Relaxed surfaces of SnCd5Mg18Te24 (P2)

Miller indices refer to the conventional cell with roughly a = 13.7 Å, b = 12.8 Å, c = 10.2 Å, beta = 116.6°. A slab's termination, or an adsorbate's site, needn't be the most stable one. Unless it was free, the lattice is the bulk crystal's, which may come from another functional.

A (001) slab (10 Cd, 36 Mg, 2 Sn and 48 Te atoms), relaxed in r2SCAN with the first 48 atoms held:
96
Lattice="13.0086 0 0 0 13.8142 0 0 0 30.6215" pbc="T T F"
Te 4.7 0.007 11.649
Mg 3.172 2.329 11.829
Mg 9.831 2.326 11.832
Te 11.423 4.629 11.849
Te 4.831 9.215 11.845
Mg 3.187 11.489 11.824
Mg 9.819 11.487 11.832
Te 4.823 4.598 11.916
Mg 3.233 6.908 11.869
Mg 9.785 6.907 11.863
Te 11.417 9.192 11.858
Te 11.395 13.808 11.87
Cd 6.504 9.183 14.136
Mg 0.004 0 14.168
Sn 6.468 0 14.168
Te 1.619 2.301 14.176
Te 8.307 2.439 14.167
Mg 0.007 4.606 14.166
Cd 6.504 4.631 14.201
Te 1.622 6.907 14.168
Te 8.19 6.907 14.168
Mg 0.007 9.208 14.17
Te 8.307 11.375 14.17
Te 1.619 11.513 14.161
Te 4.823 9.216 16.42
Te 11.395 0.006 16.467
Mg 3.187 2.325 16.513
Mg 9.819 2.327 16.505
Te 4.831 4.599 16.492
Te 11.417 4.622 16.479
Mg 3.233 6.906 16.468
Mg 9.785 6.907 16.473
Te 11.423 9.186 16.488
Mg 3.172 11.485 16.508
Mg 9.831 11.488 16.505
Te 4.7 13.807 16.687
Cd 6.514 9.212 18.7
Mg 13.003 0.027 18.766
Te 1.601 2.321 18.813
Te 8.184 2.301 18.789
Cd 6.512 4.605 18.784
Mg 13.003 4.605 18.784
Te 1.601 6.889 18.754
Te 8.184 6.91 18.778
Mg 13.003 9.183 18.801
Te 1.543 11.512 18.784
Te 8.19 11.512 18.784
Cd 6.514 13.812 18.867
Te 4.938 0 6.965
Te 11.488 0.004 7.141
Te 4.974 4.594 7.102
Te 11.479 4.617 7.122
Te 4.966 9.22 7.061
Te 11.478 9.196 7.13
Mg 3.685 2.284 7.8
Mg 10.195 2.311 7.799
Mg 3.711 6.911 7.804
Mg 10.169 6.904 7.801
Mg 3.684 11.526 7.79
Mg 10.201 11.508 7.796
Cd 6.431 0.003 9.351
Te 1.554 2.322 9.55
Cd 6.416 4.597 9.52
Mg 12.965 4.632 9.464
Cd 6.438 9.215 9.457
Mg 12.963 9.186 9.474
Te 1.559 11.494 9.548
Mg 12.962 13.813 9.493
Te 8.12 2.298 9.61
Te 1.611 6.908 9.583
Te 8.11 6.903 9.622
Te 8.12 11.521 9.6
Te 4.793 4.609 21.048
Te 11.32 4.644 21.049
Te 4.865 9.217 21.01
Te 11.326 13.786 21.04
Mg 3.204 6.938 21.103
Mg 9.691 6.963 21.147
Te 11.371 9.2 21.07
Mg 3.186 11.484 21.113
Mg 9.71 11.455 21.143
Te 4.791 13.805 21.127
Mg 3.195 2.302 21.175
Mg 9.749 2.306 21.154
Mg 0.439 4.619 22.802
Cd 6.959 4.621 22.807
Mg 0.47 9.207 22.839
Mg 0.436 13.803 22.804
Cd 6.981 13.794 22.856
Te 1.692 2.305 23.503
Te 8.31 2.313 23.538
Te 1.768 6.904 23.479
Te 8.174 7.027 23.471
Te 8.202 11.382 23.474
Te 1.752 11.513 23.492
Sn 6.211 9.216 23.661

A (001) slab (10 Cd, 36 Mg, 2 Sn and 48 Te atoms), relaxed in r2SCAN with the first 48 atoms held:
96
Lattice="13.0086 0 0 0 13.8142 0 0 0 30.828" pbc="T T F"
Mg 0.004 0 11.889
Sn 6.468 0 11.889
Te 1.619 2.301 11.896
Te 8.307 2.439 11.887
Mg 0.007 4.606 11.887
Cd 6.504 4.631 11.921
Te 1.622 6.907 11.889
Te 8.19 6.907 11.889
Mg 0.007 9.208 11.891
Cd 6.504 9.183 11.856
Te 8.307 11.375 11.89
Te 1.619 11.513 11.881
Te 4.823 9.216 14.141
Te 11.395 0.006 14.187
Mg 3.187 2.325 14.233
Mg 9.819 2.327 14.225
Te 4.831 4.599 14.212
Te 11.417 4.622 14.199
Mg 3.233 6.906 14.188
Mg 9.785 6.907 14.194
Te 11.423 9.186 14.208
Mg 3.172 11.485 14.228
Mg 9.831 11.488 14.226
Te 4.7 13.807 14.408
Cd 6.514 9.212 16.42
Mg 13.003 0.027 16.486
Te 1.601 2.321 16.534
Te 8.184 2.301 16.509
Cd 6.512 4.605 16.504
Mg 13.003 4.605 16.504
Te 1.601 6.889 16.474
Te 8.184 6.91 16.499
Mg 13.003 9.183 16.522
Te 1.543 11.512 16.504
Te 8.19 11.512 16.504
Cd 6.514 13.812 16.587
Te 4.7 9.217 18.6
Te 11.423 0.025 18.8
Mg 3.233 2.305 18.82
Mg 9.785 2.303 18.814
Te 4.831 4.611 18.796
Te 11.417 4.588 18.808
Mg 3.187 6.885 18.775
Mg 9.819 6.883 18.783
Te 11.395 9.204 18.82
Mg 3.172 11.54 18.779
Mg 9.831 11.537 18.782
Te 4.823 13.808 18.867
Te 1.665 2.324 7.105
Te 8.318 2.315 7.14
Te 1.775 6.904 7.129
Te 8.298 6.897 7.149
Te 1.654 11.486 7.094
Te 8.331 11.503 7.136
Mg 0.429 -0.001 7.802
Mg 0.428 4.639 7.786
Mg 0.425 9.169 7.788
Cd 6.974 13.812 7.82
Cd 6.962 4.599 7.917
Cd 6.977 9.211 7.885
Mg 3.118 11.486 9.447
Te 4.658 13.812 9.351
Mg 3.121 2.326 9.463
Mg 9.794 2.326 9.491
Mg 3.19 6.903 9.515
Mg 9.74 6.903 9.522
Mg 9.797 11.487 9.495
Te 11.369 0.001 9.625
Te 4.786 4.591 9.647
Te 11.388 4.631 9.612
Te 4.783 9.22 9.595
Te 11.386 9.178 9.616
Te 1.611 2.307 21.092
Te 8.125 2.304 21.082
Te 8.197 6.833 21.072
Te 1.588 6.905 21.069
Te 1.582 11.516 21.081
Te 8.216 11.598 21.078
Mg 12.988 0.014 21.171
Cd 6.408 4.595 21.2
Mg 12.988 4.599 21.175
Mg 12.98 9.209 21.178
Cd 6.418 0.009 21.258
Sn 6.31 9.221 21.297
Mg 3.693 2.298 22.898
Mg 10.223 2.309 22.868
Mg 10.272 6.887 22.876
Mg 10.288 11.54 22.883
Mg 3.537 6.905 23.022
Mg 3.533 11.516 23.034
Te 11.557 4.586 23.55
Te 11.534 9.208 23.544
Te 11.563 0.033 23.55
Te 4.944 4.623 23.602
Te 4.934 13.795 23.646
Te 4.613 9.208 23.979

A (11-1) slab (10 Cd, 36 Mg, 2 Sn and 48 Te atoms), relaxed in r2SCAN with the first 44 atoms held:
96
Lattice="13.0396 0 0 3.2821 16.2742 0 0 0 30.013" pbc="T T F"
Te 1.632 2.263 11.721
Te 8.139 2.258 11.75
Mg 6.529 4.536 12.066
Mg 13.05 4.521 12.123
Te 1.641 6.79 12.409
Te 8.161 6.79 12.409
Cd 6.576 9.119 12.703
Cd 12.997 9.072 12.656
Te 14.544 11.445 12.794
Te 8.176 11.442 13.008
Mg 6.584 13.732 13.319
Mg 13.02 13.72 13.303
Te 8.21 15.978 13.667
Te 14.691 15.955 13.667
Mg 3.273 1.945 13.973
Mg 9.787 1.954 14.008
Te 4.91 4.19 14.331
Te 11.412 4.221 14.372
Mg 3.271 6.434 14.668
Mg 9.792 6.493 14.669
Te 5.004 8.596 15.006
Te 11.426 8.75 15.007
Sn 3.282 11.104 15.282
Cd 9.802 11.069 15.309
Te 11.428 13.383 15.59
Te 5.06 13.589 15.646
Mg 3.293 15.722 15.941
Mg 9.816 15.651 15.948
Te 1.641 1.705 16.231
Te 8.161 1.642 16.279
Mg 6.534 3.91 16.609
Mg 13.048 3.941 16.628
Te 1.651 6.193 16.949
Te 8.183 6.163 16.945
Mg 6.58 8.427 17.299
Mg 13.024 8.423 17.294
Te 8.178 10.715 17.62
Te 14.6 10.672 17.768
Cd 13.028 13.031 17.906
Cd 6.607 13.062 17.964
Te 14.668 15.33 18.168
Te 8.218 15.383 18.238
Mg 9.788 1.33 18.546
Mg 3.271 1.356 18.48
Te 8.82 3.269 6.989
Sn 10.79 5.491 7.136
Te 14.414 7.262 7.621
Te 8.336 7.463 7.732
Cd 7.063 4.995 8.188
Te 14.824 12.006 8.255
Te 8.301 12.041 8.354
Mg 13.555 9.598 8.57
Mg 7.031 9.703 8.807
Te 5.064 0.247 8.949
Te 11.536 0.279 9.007
Mg 13.554 14.171 9.305
Mg 6.969 14.197 9.36
Mg 9.808 2.388 9.478
Te 4.845 4.849 9.823
Cd 2.937 7.139 9.84
Mg 3.701 2.342 9.924
Te 11.355 4.729 9.901
Cd 9.837 7.125 10.186
Te 4.849 9.331 10.42
Te 11.391 9.47 10.367
Mg 3.268 11.679 10.562
Mg 9.787 11.746 10.688
Te 11.398 14.013 11.045
Te 4.864 13.968 11.114
Mg 6.503 0.024 11.337
Mg 12.973 0.009 11.329
Te 11.389 3.652 18.84
Te 4.937 3.598 18.855
Mg 3.274 5.803 19.269
Mg 9.751 5.903 19.299
Te 4.901 8.096 19.496
Te 11.477 8.239 19.647
Cd 3.781 15.2 19.939
Mg 3.361 10.35 20.034
Mg 9.694 10.607 19.966
Te 4.928 12.661 20.245
Te 11.352 12.833 20.184
Mg 13.047 10.758 20.357
Mg 13.487 3.285 20.569
Mg 7.062 3.377 20.639
Cd 9.586 15.462 20.836
Te 1.902 1.034 20.907
Te 8.405 1.061 20.918
Mg 7.011 7.964 21.275
Mg 13.652 7.666 21.378
Te 1.884 5.334 21.625
Te 8.316 5.604 21.616
Mg 7.168 12.659 22.004
Te 14.788 9.971 22.248
Te 8.265 10.143 22.257
Te 8.168 14.851 23.041

A (110) slab (10 Cd, 36 Mg, 2 Sn and 48 Te atoms), relaxed in r2SCAN with the first 48 atoms held:
96
Lattice="10.3149 0 0 -4.1491 17.9455 0 0 0 31.3894" pbc="T T F"
Te 7.195 4.02 11.818
Te 6.192 8.468 11.826
Te 4.112 17.486 11.865
Te 5.076 13.034 12.066
Mg 6.213 1.426 12.215
Mg 5.141 5.895 12.214
Cd 4.128 10.366 12.258
Mg 3.036 14.927 12.288
Te 1.02 2.594 13.344
Te -0.026 7.052 13.317
Te -1.041 11.609 13.388
Te -2.095 16.065 13.36
Mg 0 0.003 13.727
Mg 9.255 4.465 13.653
Cd -2.075 8.978 13.729
Mg -3.097 13.481 13.792
Te 5.157 1.118 14.787
Te 4.068 5.639 14.792
Te 3.083 10.195 14.885
Te 2.024 14.656 14.884
Mg 3.133 3.016 15.155
Cd 2.038 7.58 15.19
Mg 1.02 12.06 15.238
Mg -0.047 16.511 15.225
Te 8.058 4.177 16.151
Te 5.145 17.699 16.334
Te 7.207 8.771 16.374
Te 6.17 13.232 16.373
Mg 7.181 1.583 16.663
Cd 6.109 6.165 16.692
Mg 5.146 10.642 16.73
Mg 4.108 15.112 16.716
Te 2.257 2.637 17.772
Te -0.005 11.836 17.842
Te -1.029 16.247 17.836
Te 1.09 7.524 17.864
Mg 1.06 0.157 18.186
Sn 0 4.688 18.179
Mg -1.052 9.271 18.222
Mg -2.075 13.684 18.2
Te 6.247 1.354 19.301
Te 4.142 10.421 19.341
Te 3.083 14.863 19.321
Te 5.157 5.937 19.365
Cd 4.206 3.278 19.73
Mg 3.13 7.842 19.743
Mg 2.058 12.274 19.702
Mg 1.025 16.738 19.689
Te 3.241 17.384 7.224
Te 6.31 3.858 7.259
Te 5.245 8.303 7.27
Te 4.288 12.832 7.552
Mg 5.75 1.409 8.228
Mg 4.691 5.792 8.23
Mg 3.703 10.195 8.356
Cd 2.625 15.019 8.366
Te -0.993 6.921 8.728
Te 0.064 2.394 8.75
Te -2.138 11.408 8.823
Te -3.098 15.828 8.865
Mg 8.364 4.309 9.144
Mg 7.249 8.645 9.185
Mg 5.152 17.877 9.236
Sn 6.265 13.308 9.441
Te 4.093 0.961 10.395
Te 3.045 5.437 10.418
Te 1.978 9.888 10.443
Te 0.96 14.435 10.494
Mg 0.891 7.244 10.649
Mg 1.94 2.83 10.669
Cd -0.093 11.797 10.731
Mg -1.09 16.348 10.772
Te 8.171 8.926 20.788
Te 7.18 13.438 20.78
Te -3.919 17.907 20.815
Te 9.211 4.406 21.038
Mg 5.183 15.489 21.175
Cd 8.341 1.582 21.28
Mg 7.192 6.299 21.308
Mg 6.183 10.881 21.253
Mg 0.18 9.465 22.041
Mg -0.792 14.131 22.005
Mg 1.352 4.821 22.118
Te -0.15 16.7 22.238
Te 3.088 2.809 22.306
Te 2.064 7.519 22.381
Te 1.027 12.043 22.365
Mg 5.472 3.521 23.405
Mg 3.54 12.65 23.449
Cd 2.335 17.008 23.389
Mg 4.543 8.079 23.525
Te 4.371 15.166 23.838
Te 7.385 1.635 23.944
Te 6.322 6.107 23.924
Te 5.327 10.646 23.879
Cd 0.987 0.393 24.446
